Relaxed surfaces of ScOC4Ti4 (I4/mmm)

Miller indices refer to the conventional cell with roughly a = 3.1 Å, c = 22.1 Å. A slab's termination, or an adsorbate's site, needn't be the most stable one. Unless it was free, the lattice is the bulk crystal's, which may come from another functional.

A (001) slab (4 C, 1 O, 1 Sc and 4 Ti atoms), relaxed in r2SCAN with the first 2 atoms held:
10
Lattice="3.0634 0 0 0 3.0634 0 0 0 23.7239" pbc="T T F"
Ti 0 0 11.934
C 1.532 1.532 11.902
O 1.532 1.532 7.348
Sc 0 0 7.565
C 0 0 9.69
Ti 1.532 1.532 9.85
C 0 0 14.073
Ti 1.532 1.532 14.054
Ti 0 0 16.146
C 1.532 1.532 16.263
